Relaxed structures: In0.375Ga0.625As0.4375Sb0.5625/In0.1875Al0.8125Sb on InAs(001)

Each layer is strained to the substrate's lattice, and an alloy is one quasirandom cell.

A superlattice of the two layers (Al20As9Ga15In13Sb39), relaxed in r2SCAN:
96
Lattice="8.6069 0 0 0 8.6069 0 0 0 37.2581" pbc="T T T"
Ga 4.247 0.031 0.616
Ga 8.557 4.307 0.638
In 0.046 8.598 0.614
Ga 4.348 4.28 0.706
As 6.477 4.27 1.983
Sb 6.356 0.009 2.137
Sb 2.125 4.293 2.214
Sb 2.236 0.018 2.33
In 6.413 6.291 3.637
In 6.519 2.29 3.711
Ga 2.078 2.195 3.843
Ga 2.187 6.42 3.791
As 0.05 2.205 5.25
Sb 4.25 2.285 5.34
Sb 0.038 6.441 5.276
Sb 4.261 6.311 5.401
In 4.396 0.024 6.927
In 8.529 0.124 6.854
In 0.015 4.219 6.954
Ga 4.286 4.26 7.043
As 2.243 4.25 8.435
As 6.361 4.266 8.409
Sb 2.14 0.037 8.539
As 6.478 0.054 8.513
Ga 6.426 6.432 9.716
Ga 2.18 6.304 9.797
Ga 6.422 2.196 9.864
Ga 2.184 2.29 9.948
As 8.592 2.306 11.179
Sb 8.588 6.314 11.203
As 4.315 2.192 11.291
Sb 4.317 6.443 11.326
In 0.044 0.109 12.612
Ga 4.262 0.145 12.708
Ga 4.388 4.184 12.773
Ga 8.525 4.194 12.76
As 6.462 4.211 14.129
Sb 6.397 0.053 14.199
Sb 2.15 4.245 14.257
Sb 2.203 0.064 14.367
In 6.433 6.32 15.677
Ga 2.181 6.421 15.762
Ga 2.085 2.199 15.933
In 6.529 2.252 15.879
Sb 0.074 6.356 17.319
As 0.089 2.26 17.395
Sb 4.239 6.417 17.4
Sb 4.228 2.185 17.467
In 0.021 0.074 18.883
Al 0.052 4.216 18.896
Al 4.29 8.591 18.925
Al 4.274 4.315 19.002
Sb 6.376 0.004 20.533
Sb 2.144 4.291 20.549
Sb 6.48 4.29 20.464
Sb 2.24 0 20.575
Al 6.436 6.435 22.049
Al 2.202 2.152 22.11
Al 6.411 2.165 22.068
Al 2.178 6.445 22.097
Sb 8.599 2.145 23.543
Sb 8.598 6.457 23.555
Sb 4.318 2.157 23.716
Sb 4.32 6.445 23.684
In 8.601 0.002 25.293
Al 4.31 4.309 25.265
In 8.602 4.297 25.289
Al 4.312 8.597 25.268
Sb 2.254 4.303 26.915
Sb 6.354 4.303 26.927
Sb 2.243 8.605 26.926
Sb 6.365 8.606 26.937
Al 2.197 2.158 28.469
Al 6.409 2.156 28.475
Al 2.196 6.448 28.467
Al 6.411 6.45 28.473
Sb 0 2.226 29.957
Sb -0.001 6.38 29.951
Sb 4.302 2.135 30.087
Sb 4.302 6.471 30.082
Al 4.309 4.304 31.601
Al 8.594 4.307 31.595
In 0.002 8.602 31.627
Al 4.297 8.605 31.663
Sb 2.158 4.308 33.133
Sb 6.44 4.308 33.17
Sb 2.226 8.6 33.302
Sb 6.375 8.602 33.289
Al 2.168 2.21 34.752
Al 6.425 2.185 34.774
Al 2.184 6.392 34.773
Al 6.408 6.421 34.791
Sb 0.004 2.245 36.262
Sb 0.002 6.353 36.254
Sb 4.283 2.191 36.351
Sb 4.284 6.425 36.403
